Relaxed point defects in NaSr11B4N12 (P4/mmm)

Each is one defect in a periodic cell, named by the atoms that it adds and removes. Nearby atoms may have rearranged, and its site needn't be the most stable one. Unless it was free, the lattice is the bulk crystal's, which may come from another functional.

One N vacancy (B8N23Na2Sr22, net moment 1 μB), relaxed in r2SCAN:
55
Lattice="-7.5722 -7.5722 0 0 7.5722 8.4813 -15.1443 15.1443 16.9625" pbc="T T T"
Sr -3.668 -3.668 0
N -1.933 -1.933 0
Na -0.164 -0.164 0
Sr -5.699 -1.872 2.396
Sr -1.856 1.872 2.4
N -7.538 -3.811 2.885
N -3.775 -0.006 2.896
B -3.793 0.015 4.244
B -3.796 3.776 4.251
N -7.524 0.048 5.587
N -3.818 3.754 5.603
Sr -9.425 -1.852 6.073
Sr -5.693 1.879 6.062
Na -15.137 0.008 8.481
Sr -11.355 0.012 8.481
N -13.209 1.936 8.481
N -9.421 1.945 8.481
Sr -11.375 3.77 8.481
Sr -7.706 3.941 8.481
N -5.637 5.513 8.481
N -9.515 5.629 8.481
Sr -13.273 5.716 10.882
Sr -9.442 5.702 10.914
Sr -9.444 9.445 10.877
Sr -5.709 9.435 10.869
N -15.15 3.797 11.377
N -11.347 3.797 11.383
N -11.383 7.607 11.366
N -7.585 7.559 11.377
B -15.127 7.59 12.723
B -11.365 7.587 12.718
B -7.555 7.59 12.721
B -7.558 11.351 12.726
N -15.157 7.559 14.066
N -11.347 7.566 14.066
N -7.538 11.334 14.078
N -11.347 11.369 14.061
Sr -17.014 5.702 14.53
Sr -13.271 5.701 14.567
Sr -13.281 9.435 14.574
Sr -9.428 9.444 14.562
N -17.204 9.507 16.963
Sr -15.132 11.361 16.963
N -13.2 13.295 16.963
Sr -11.203 15.011 16.963
Sr -16.997 13.292 19.371
Sr -13.265 17.024 19.382
N -18.962 11.327 19.84
N -15.096 15.193 19.856
B -15.13 18.924 21.199
B -11.369 18.92 21.193
N -15.15 18.942 22.548
N -18.955 15.179 22.559
Sr -20.845 13.288 23.043
Sr -17.016 17.018 23.048
